Relaxed crystal structures

SiP (P-3m1), relaxed in r2SCAN+rVV10:
{"group": "P-3m1", "cell": {"a": 3.53, "c": 7.687}, "sites": [["Si", "2c", 0, 0, 0.1518], ["P", "2d", "1/3", "2/3", 0.2801]]}

SiP (P63/mmc), relaxed in r2SCAN+rVV10:
{"group": "P6_3/mmc", "cell": {"a": 3.524, "c": 30.68}, "sites": [["Si", "4e", 0, 0, 0.038], ["Si", "4e", 0, 0, 0.2115], ["P", "4f", "1/3", "2/3", 0.0702], ["P", "4f", "1/3", "2/3", 0.679]]}

SiP (P-62c), relaxed in r2SCAN+rVV10:
{"group": "P-62c", "cell": {"a": 9.289, "c": 15.967}, "sites": [["Si", "4e", 0, 0, 0.1761], ["Si", "12i", 0.2872, 0.8575, 0.176], ["Si", "12i", 0.7139, 0.1427, 0.1759], ["P", "4f", "1/3", "2/3", 0.1124], ["P", "12i", 0.6194, 0.5238, 0.1128], ["P", "12i", 0.0489, 0.81, 0.1139]]}

SiP (P-6c2), relaxed in r2SCAN+rVV10:
{"group": "P-6c2", "cell": {"a": 9.289, "c": 15.97}, "sites": [["Si", "4g", 0, 0, 0.1758], ["Si", "12l", 0.285, 0.8577, 0.1761], ["Si", "12l", 0.7136, 0.1428, 0.176], ["P", "4h", "1/3", "2/3", 0.1148], ["P", "12l", 0.6198, 0.5244, 0.113], ["P", "12l", 0.0467, 0.8087, 0.113]]}

SiP (P-3c1), relaxed in r2SCAN+rVV10:
{"group": "P-3c1", "cell": {"a": 9.327, "c": 15.854}, "sites": [["Si", "4c", 0, 0, 0.0734], ["Si", "12g", 0.2869, 0.8575, 0.0733], ["Si", "12g", 0.7134, 0.1427, 0.074], ["P", "4d", "1/3", "2/3", 0.1364], ["P", "12g", 0.6198, 0.5243, 0.1367], ["P", "12g", 0.0489, 0.8099, 0.1352]]}

SiP (R-3c), relaxed in r2SCAN+rVV10:
{"group": "R-3c", "cell": {"a": 9.326, "c": 47.623}, "sites": [["Si", "12c", 0, 0, 0.0246], ["Si", "36f", 0.2859, 0.8573, 0.0245], ["Si", "36f", 0.7145, 0.1425, 0.0244], ["P", "12c", "2/3", "1/3", 0.0449], ["P", "36f", 0.9526, 0.1908, 0.0454], ["P", "36f", 0.3806, 0.4759, 0.0453]]}
